Relaxed surfaces of TaON (P21/c)

Miller indices refer to the conventional cell with roughly a = 5.0 Å, b = 5.0 Å, c = 5.2 Å, beta = 99.6°. A slab's termination, or an adsorbate's site, needn't be the most stable one. Unless it was free, the lattice is the bulk crystal's, which may come from another functional.

A (100) slab (12 N, 12 O and 12 Ta atoms), relaxed in r2SCAN:
36
Lattice="5.0347 0 0 0 5.1862 0 0 0 28.9947" pbc="T T F"
O 3.914 1.631 7.503
O 3.638 4.224 7.503
Ta 2.88 0.513 8.636
Ta 4.672 3.106 8.636
N 1.283 1.712 9.233
N 1.234 4.305 9.233
N 3.746 1.824 9.984
N 3.806 4.418 9.984
Ta 0.272 0.47 10.6
Ta 2.245 3.063 10.6
O 0.88 2.184 11.724
O 1.638 4.777 11.724
O 4.173 0.495 12.369
O 3.379 3.088 12.369
Ta 4.788 2.219 13.486
Ta 2.764 4.813 13.486
N 1.292 0.863 14.212
N 1.226 3.456 14.212
N 3.743 0.992 14.783
N 3.809 3.585 14.783
Ta 2.271 2.229 15.509
Ta 0.246 4.822 15.509
O 0.862 1.36 16.626
O 1.656 3.953 16.626
O 3.397 2.265 17.271
O 4.155 4.858 17.271
Ta 4.762 1.386 18.394
Ta 2.79 3.979 18.394
N 1.288 0.031 19.011
N 1.229 2.624 19.011
N 3.752 0.143 19.762
N 3.8 2.737 19.762
Ta 2.155 1.343 20.359
Ta 0.363 3.936 20.359
O 1.12 0.224 21.492
O 1.397 2.817 21.492

A (11-1) slab (16 N, 16 O and 16 Ta atoms), relaxed in r2SCAN:
48
Lattice="6.5556 0 0 3.1115 6.3547 0 0 0 26.5087" pbc="T T F"
O 4.902 5.659 7.528
N 4.703 0.13 7.819
N 3.214 3.427 7.902
O 6.763 1.345 8.254
Ta 3.098 5.435 8.302
Ta 4.732 2.003 8.556
O 6.063 3.586 8.642
Ta 1.486 2.725 8.867
Ta 6.299 5.636 8.876
N 2.884 1.314 9.307
N 8.163 4.666 9.544
O 4.213 5.477 9.899
O 5.033 1.748 10.48
N 7.715 2.431 10.861
N 6.422 5.793 11.058
Ta 3.027 1.527 11.361
O 3.285 3.537 11.56
Ta 7.823 4.411 11.573
Ta 4.585 5.087 11.832
O 9.132 5.942 11.916
Ta 6.316 1.559 12.115
N 5.98 3.668 12.345
N 1.623 0.677 12.589
O 4.342 1.396 12.904
O 8.104 4.079 13.605
N 4.267 4.798 13.92
N 6.466 1.807 14.163
Ta 6.13 3.916 14.393
O 6.425 5.887 14.592
Ta 1.305 0.388 14.677
Ta 4.623 1.064 14.936
O 2.606 1.938 14.949
Ta 2.864 3.948 15.148
N 9.136 6.037 15.451
N 4.731 3.044 15.648
O 7.413 3.727 16.029
O 4.789 6.353 16.61
N 4.282 0.809 16.965
N 3.006 4.161 17.202
Ta 4.404 2.75 17.642
Ta 9.258 6.193 17.632
O 6.383 1.889 17.867
Ta 7.714 3.472 17.952
Ta 2.793 0.04 18.207
O 5.683 4.13 18.254
N 2.676 2.048 18.606
N 7.743 5.345 18.69
O 4.099 6.17 18.98

A (111) slab (16 N, 16 O and 16 Ta atoms), relaxed in r2SCAN:
48
Lattice="7.0756 0 0 -2.9721 6.5887 0 0 0 25.4229" pbc="T T F"
O 0.921 0.933 7.52
N 5.114 1.619 7.744
O 0.145 5.83 7.905
N 3.441 4.892 7.992
Ta -1.902 5.863 8.501
Ta 1.866 6.322 8.475
Ta -0.129 2.12 8.735
Ta 3.873 2.953 8.715
O 1.806 2.853 9.115
N -1.405 3.796 9.055
N 6.682 0.369 9.583
O 3.901 1.094 9.798
O 1.581 5.306 10.222
N -1.237 5.981 10.442
O 3.709 3.599 10.665
N -0.084 2.591 10.825
Ta 1.691 3.56 11.205
Ta -1.449 4.068 11.188
Ta 3.502 0.083 11.488
Ta 0.32 0.562 11.485
N 2.111 1.552 11.832
O 5.4 0.531 12.001
N 0.251 4.737 12.262
O 4.544 5.441 12.505
O 5.151 3.065 12.917
N 2.369 3.769 13.161
O 0.192 1.386 13.422
N 3.481 0.365 13.591
Ta 5.272 1.355 13.938
Ta 2.09 1.833 13.935
Ta 4.069 4.437 14.235
Ta 0.929 4.945 14.218
N 2.704 5.914 14.598
O -1.089 4.906 14.758
N 3.857 2.524 14.981
O 1.039 3.199 15.201
O 1.691 0.823 15.625
N 5.986 1.548 15.84
O 0.814 5.653 16.308
N 4.025 4.71 16.368
Ta -1.253 5.553 16.708
Ta 2.749 6.386 16.688
Ta 0.754 2.184 16.948
Ta 4.522 2.642 16.922
N -0.821 3.613 17.431
O 2.475 2.675 17.518
N 0.478 0.298 17.679
O 4.671 0.984 17.903

A (112) slab (24 N, 24 O and 24 Ta atoms), relaxed in r2SCAN:
72
Lattice="7.0756 0 0 0.5211 9.2372 0 0 0 27.2675" pbc="T T F"
N 2.868 0.097 7.181
O 6.564 0.482 7.468
O 4.418 2.458 7.729
Ta 4.506 0.592 8.012
Ta 1.273 0.751 8.151
N 1.514 2.817 8.159
Ta 3.324 3.024 9.274
N 6.96 5.744 9.28
N 3.128 1.105 9.497
Ta 0.26 3.681 9.458
O 3.704 6.58 9.536
O 1.567 8.392 9.458
N 5.689 8.829 9.825
O 0.259 1.582 9.878
O 5.29 3.538 9.866
N 2.052 4.451 10.068
Ta 1.667 6.507 10.098
Ta 5.48 6.835 10.178
Ta 6.983 0.105 11.139
Ta 3.792 0.521 11.304
N 3.389 2.749 11.399
N 7.288 7.302 11.372
O 7.215 3.677 11.507
O 5.154 5.49 11.648
O 1.808 0.366 11.806
O 4.485 7.867 11.846
N 5.555 1.356 11.906
Ta 5.171 3.528 12.001
N 2.305 6.1 11.993
Ta 2.031 4.042 12.163
Ta 4.049 6.439 13.245
Ta 0.846 6.92 13.297
N 7.498 9.028 13.279
O 3.667 0.749 13.436
N 3.754 4.4 13.386
O 1.591 2.532 13.505
O 0.939 4.955 13.763
O 5.94 6.738 13.832
N 5.852 3.088 13.881
Ta 1.685 0.568 13.97
Ta 5.557 1.048 14.023
N 2.63 7.697 13.988
Ta 0.499 3.445 15.104
N 0.225 1.388 15.274
Ta 4.436 3.959 15.266
N 4.051 6.132 15.361
O 5.642 8.857 15.422
O 0.723 7.121 15.462
O 4.452 1.998 15.62
O 2.391 3.81 15.761
N 2.319 0.185 15.895
N 6.217 4.738 15.868
Ta 5.814 6.966 15.964
Ta 2.623 7.382 16.129
Ta 4.126 0.652 17.09
Ta 0.864 0.98 17.17
N 0.478 3.036 17.199
O 4.316 3.949 17.402
O 2.271 5.905 17.389
N 4.438 7.895 17.442
O 5.902 0.907 17.732
Ta 2.271 3.807 17.809
N 6.478 6.382 17.77
O 1.485 8.333 17.809
N 2.646 1.743 17.988
Ta 6.283 4.463 17.993
N 1.017 4.67 19.109
Ta 1.258 6.736 19.117
Ta 5.101 6.895 19.256
O 5.188 5.029 19.539
O 3.043 7.005 19.799
N 6.738 7.391 20.086
